Relaxed structures from a DFT study of these cases:
- rutile TiO2 with 1 Zn for Ti and 2 Sb for Ti in 8 formula units; lowest arrangement found, stress-free
- anatase TiO2 with 1 Zn for Ti and 2 Sb for Ti in 8 formula units; lowest arrangement found, stress-free
- α-PbO2-type TiO2 with 1 Zn for Ti and 2 Sb for Ti in 8 formula units; lowest arrangement found, stress-free

They can include metastable forms, forms that only their symmetry keeps from distorting, and reference structures, such as a clean host or a free molecule. Many lattices were held, and may come from another functional. Learned potentials proposed many of the starting structures, and made any amorphous part.

A crystal, started in the rutile structure (Ti5ZnSb2O16), loosely relaxed in PBEsol with the lattice free:
{"group": "Imm2", "cell": {"a": 6.542, "b": 6.573, "c": 12.059}, "sites": [["O", "4c", 0.1956, 0.5, 0.7409], ["O", "4c", 0.1958, 0.5, 0.9862], ["O", "4c", 0.1968, 0.5, 0.2367], ["O", "4c", 0.2055, 0.5, 0.5004], ["O", "4d", 0, 0.1875, 0.3643], ["O", "4d", 0, 0.1947, 0.1157], ["O", "4d", 0, 0.1949, 0.8649], ["O", "4d", 0, 0.1966, 0.612], ["Sb", "2a", 0, 0, 0.7376], ["Sb", "2b", 0, 0.5, 0.1117], ["Ti", "2a", 0, 0, 0.2485], ["Ti", "2a", 0, 0, 0.4811], ["Ti", "2a", 0, 0, 0.9957], ["Ti", "2b", 0, 0.5, 0.6041], ["Ti", "2b", 0, 0.5, 0.851], ["Zn", "2b", 0, 0.5, 0.3701]]}

A crystal, started in the rutile structure (Ti5ZnSb2O16), loosely relaxed in PBEsol with the lattice free:
{"group": "Imm2", "cell": {"a": 6.558, "b": 6.561, "c": 12.082}, "sites": [["O", "4c", 0.1943, 0, 0.6273], ["O", "4c", 0.1971, 0, 0.3765], ["O", "4c", 0.1995, 0, 0.8691], ["O", "4c", 0.2055, 0, 0.1365], ["O", "4d", 0, 0.3034, 0.2483], ["O", "4d", 0, 0.304, 0.755], ["O", "4d", 0, 0.3085, 0.5031], ["O", "4d", 0, 0.3113, 0.0024], ["Sb", "2a", 0, 0, 0.5006], ["Sb", "2b", 0, 0.5, 0.3734], ["Ti", "2a", 0, 0, 0.2383], ["Ti", "2a", 0, 0, 0.76], ["Ti", "2b", 0, 0.5, 0.118], ["Ti", "2b", 0, 0.5, 0.6442], ["Ti", "2b", 0, 0.5, 0.8848], ["Zn", "2a", 0, 0, 0.005]]}

A crystal, started in the rutile structure (Ti5ZnSb2O16), loosely relaxed in PBEsol with the lattice free:
{"group": "Imm2", "cell": {"a": 6.547, "b": 6.586, "c": 12.021}, "sites": [["O", "4c", 0.1874, 0.5, 0.0026], ["O", "4c", 0.1934, 0.5, 0.5026], ["O", "4c", 0.1936, 0.5, 0.2491], ["O", "4c", 0.1947, 0.5, 0.7529], ["O", "4d", 0, 0.1949, 0.126], ["O", "4d", 0, 0.1977, 0.8744], ["O", "4d", 0, 0.2061, 0.3738], ["O", "4d", 0, 0.2065, 0.6365], ["Sb", "2a", 0, 0, 0.2579], ["Sb", "2a", 0, 0, 0.996], ["Ti", "2a", 0, 0, 0.7368], ["Ti", "2b", 0, 0.5, 0.1208], ["Ti", "2b", 0, 0.5, 0.3655], ["Ti", "2b", 0, 0.5, 0.6255], ["Ti", "2b", 0, 0.5, 0.8837], ["Zn", "2a", 0, 0, 0.5048]]}

A crystal, started in the rutile structure (Ti5ZnSb2O16), loosely relaxed in PBEsol with the lattice free:
{"group": "Immm", "cell": {"a": 6.538, "b": 6.548, "c": 12.05}, "sites": [["O", "4e", 0.1867, 0.5, 0.5], ["O", "4f", 0.1949, 0.5, 0], ["O", "8l", 0, 0.194, 0.3772], ["O", "8l", 0, 0.2063, 0.1294], ["O", "8m", 0.1936, 0.5, 0.2519], ["Sb", "4i", 0, 0, 0.2468], ["Ti", "2c", 0, 0, 0.5], ["Ti", "4j", 0, 0.5, 0.1226], ["Ti", "4j", 0, 0.5, 0.3819], ["Zn", "2a", 0, 0, 0]]}

A crystal, started in the rutile structure (Ti5ZnSb2O16), relaxed in PBEsol with the lattice free:
{"group": "Imm2", "cell": {"a": 6.537, "b": 6.569, "c": 12.072}, "sites": [["O", "4c", 0.194, 0, 0.6259], ["O", "4c", 0.1957, 0, 0.3791], ["O", "4c", 0.199, 0, 0.8683], ["O", "4c", 0.2043, 0, 0.133], ["O", "4d", 0, 0.3036, 0.5036], ["O", "4d", 0, 0.3049, 0.7534], ["O", "4d", 0, 0.3066, 0.2491], ["O", "4d", 0, 0.312, 0.0003], ["Sb", "2a", 0, 0, 0.2519], ["Sb", "2b", 0, 0.5, 0.3782], ["Ti", "2a", 0, 0, 0.5128], ["Ti", "2a", 0, 0, 0.7568], ["Ti", "2b", 0, 0.5, 0.1115], ["Ti", "2b", 0, 0.5, 0.6374], ["Ti", "2b", 0, 0.5, 0.8785], ["Zn", "2a", 0, 0, 0.0027]]}

A crystal, started in the rutile structure (Ti5ZnSb2O16), relaxed in r2SCAN+rVV10 with the lattice free:
{"group": "Imm2", "cell": {"a": 6.518, "b": 6.548, "c": 12.083}, "sites": [["O", "4c", 0.1942, 0, 0.6259], ["O", "4c", 0.1953, 0, 0.3783], ["O", "4c", 0.2001, 0, 0.8687], ["O", "4c", 0.204, 0, 0.1337], ["O", "4d", 0, 0.3038, 0.5028], ["O", "4d", 0, 0.3044, 0.7533], ["O", "4d", 0, 0.3057, 0.25], ["O", "4d", 0, 0.3118, 0.0004], ["Sb", "2a", 0, 0, 0.2519], ["Sb", "2b", 0, 0.5, 0.3778], ["Ti", "2a", 0, 0, 0.5122], ["Ti", "2a", 0, 0, 0.7571], ["Ti", "2b", 0, 0.5, 0.1119], ["Ti", "2b", 0, 0.5, 0.6367], ["Ti", "2b", 0, 0.5, 0.8788], ["Zn", "2a", 0, 0, 0.0026]]}

A crystal, started in the rutile structure (Ti5ZnSb2O16), relaxed in LDA with the lattice free:
{"group": "Imm2", "cell": {"a": 6.479, "b": 6.505, "c": 11.981}, "sites": [["O", "4c", 0.1945, 0, 0.6264], ["O", "4c", 0.1957, 0, 0.3791], ["O", "4c", 0.1992, 0, 0.8689], ["O", "4c", 0.2044, 0, 0.1323], ["O", "4d", 0, 0.3028, 0.5039], ["O", "4d", 0, 0.3044, 0.7535], ["O", "4d", 0, 0.3066, 0.249], ["O", "4d", 0, 0.3109, 0.0003], ["Sb", "2a", 0, 0, 0.2515], ["Sb", "2b", 0, 0.5, 0.3784], ["Ti", "2a", 0, 0, 0.5126], ["Ti", "2a", 0, 0, 0.7565], ["Ti", "2b", 0, 0.5, 0.1118], ["Ti", "2b", 0, 0.5, 0.6371], ["Ti", "2b", 0, 0.5, 0.8787], ["Zn", "2a", 0, 0, 0.0022]]}

A crystal, started in the columbite structure (16 O, 2 Sb, 5 Ti and 1 Zn atoms), loosely relaxed in PBEsol with the lattice free:
24
Lattice="0.0152 0.0003 4.9567 4.5683 5.5648 0.0143 -4.6147 5.6033 -0.0137" pbc="T T T"
O -1.221 2.184 0.397
O -1.03 4.968 0.39
O -1.265 7.723 0.363
O 3.465 4.932 0.471
Sb 0.007 0.854 1.216
Ti -2.28 3.877 1.208
Ti -0.104 6.577 1.246
Ti 2.284 3.735 1.293
O -3.516 4.972 2.001
O 1.214 2.143 2.073
O 1.017 4.93 2.096
O 1.183 7.736 2.063
O -1.245 3.463 2.841
O -1.072 6.256 2.845
O -1.382 8.966 2.81
O 3.478 6.211 2.884
Ti 0.109 4.626 3.72
Ti -2.279 7.447 3.672
Sb 2.261 7.5 3.709
Zn -0.058 10.123 3.721
O 1.238 3.463 4.549
O -3.507 6.315 4.523
O 1.028 6.208 4.556
O 1.3 8.974 4.638

A crystal, started in the columbite structure (Ti5ZnSb2O16), loosely relaxed in PBEsol with the lattice free:
{"group": "C2", "cell": {"a": 9.171, "b": 11.147, "c": 4.969, "beta": 90.43}, "sites": [["O", "4c", 0.1128, 0.4421, 0.3258], ["O", "4c", 0.1145, 0.5577, 0.8359], ["O", "4c", 0.1194, 0.9375, 0.3329], ["O", "4c", 0.12, 0.0588, 0.8435], ["O", "4c", 0.1337, 0.8093, 0.8289], ["O", "4c", 0.1352, 0.3083, 0.8245], ["O", "4c", 0.1354, 0.6946, 0.3299], ["O", "4c", 0.1445, 0.1991, 0.3176], ["Sb", "2a", 0, 0.9256, 0], ["Sb", "2b", 0, 0.5804, 0.5], ["Ti", "2a", 0, 0.4028, 0], ["Ti", "4c", 0.2452, 0.1666, 0.0107], ["Ti", "4c", 0.2456, 0.831, 0.5022], ["Zn", "2b", 0, 0.0945, 0.5]]}

A crystal, started in the columbite structure (16 O, 2 Sb, 5 Ti and 1 Zn atoms), loosely relaxed in PBEsol with the lattice free:
24
Lattice="-0.0129 0.0001 4.955 4.6017 5.5779 -0.0117 -4.5962 5.5735 0.012" pbc="T T T"
O -1.231 2.087 0.43
O 3.506 4.924 0.427
O -1.017 5.053 0.426
O -1.311 7.762 0.44
Zn -2.37 3.864 1.249
Ti -0.016 0.951 1.299
Ti 2.349 3.798 1.29
Ti -0.119 6.636 1.266
O 1.218 2.137 2.139
O 1.043 4.927 2.111
O 1.17 7.674 2.098
O -3.7 5.004 2.17
O -1.235 3.418 2.907
O -1.106 6.234 2.886
O 3.483 6.231 2.897
O -1.293 9.025 2.902
Sb 2.275 7.536 3.737
Ti -0.034 10.218 3.699
Sb -0.025 4.699 3.757
Ti -2.441 7.425 3.76
O 1.154 9.011 4.505
O 1.228 3.417 4.597
O -3.58 6.248 4.621
O 1.035 6.233 4.615

A crystal, started in the columbite structure (Ti5ZnSb2O16), relaxed in PBEsol with the lattice free:
{"group": "C2", "cell": {"a": 9.172, "b": 11.157, "c": 4.967, "beta": 90.39}, "sites": [["O", "4c", 0.1124, 0.9428, 0.3254], ["O", "4c", 0.1162, 0.059, 0.8351], ["O", "4c", 0.1195, 0.5656, 0.8323], ["O", "4c", 0.1199, 0.444, 0.344], ["O", "4c", 0.1328, 0.6937, 0.3292], ["O", "4c", 0.1337, 0.1956, 0.3256], ["O", "4c", 0.1361, 0.8091, 0.8315], ["O", "4c", 0.1459, 0.3039, 0.8186], ["Sb", "2b", 0, 0.0799, 0.5], ["Sb", "2b", 0, 0.5773, 0.5], ["Ti", "2a", 0, 0.9029, 0], ["Ti", "4c", 0.2419, 0.3326, 0.5059], ["Ti", "4c", 0.2482, 0.6683, 0.0068], ["Zn", "2a", 0, 0.4082, 0]]}

A crystal, started in the columbite structure (Ti5ZnSb2O16), loosely relaxed in r2SCAN+rVV10 with the lattice free:
{"group": "C2", "cell": {"a": 9.153, "b": 11.137, "c": 4.965, "beta": 90.35}, "sites": [["O", "4c", 0.1124, 0.9435, 0.3266], ["O", "4c", 0.1161, 0.059, 0.8332], ["O", "4c", 0.1193, 0.5652, 0.831], ["O", "4c", 0.12, 0.4447, 0.3445], ["O", "4c", 0.132, 0.6933, 0.3297], ["O", "4c", 0.1331, 0.1952, 0.3258], ["O", "4c", 0.1358, 0.809, 0.8318], ["O", "4c", 0.1455, 0.3036, 0.8181], ["Sb", "2b", 0, 0.0801, 0.5], ["Sb", "2b", 0, 0.5772, 0.5], ["Ti", "2a", 0, 0.9035, 0], ["Ti", "4c", 0.2418, 0.3331, 0.5062], ["Ti", "4c", 0.2479, 0.6678, 0.0065], ["Zn", "2a", 0, 0.4083, 0]]}

A crystal, started in the columbite structure (Ti5ZnSb2O16), loosely relaxed in LDA with the lattice free:
{"group": "C2", "cell": {"a": 9.094, "b": 11.055, "c": 4.927, "beta": 90.37}, "sites": [["O", "4c", 0.1127, 0.9427, 0.3255], ["O", "4c", 0.1159, 0.0584, 0.8361], ["O", "4c", 0.1195, 0.5652, 0.8328], ["O", "4c", 0.1199, 0.4441, 0.3427], ["O", "4c", 0.133, 0.6942, 0.3291], ["O", "4c", 0.1337, 0.1956, 0.3261], ["O", "4c", 0.1363, 0.8089, 0.8304], ["O", "4c", 0.1446, 0.3039, 0.8196], ["Sb", "2b", 0, 0.0799, 0.5], ["Sb", "2b", 0, 0.5775, 0.5], ["Ti", "2a", 0, 0.9031, 0], ["Ti", "4c", 0.2419, 0.3326, 0.5059], ["Ti", "4c", 0.2487, 0.6687, 0.0065], ["Zn", "2a", 0, 0.4088, 0]]}
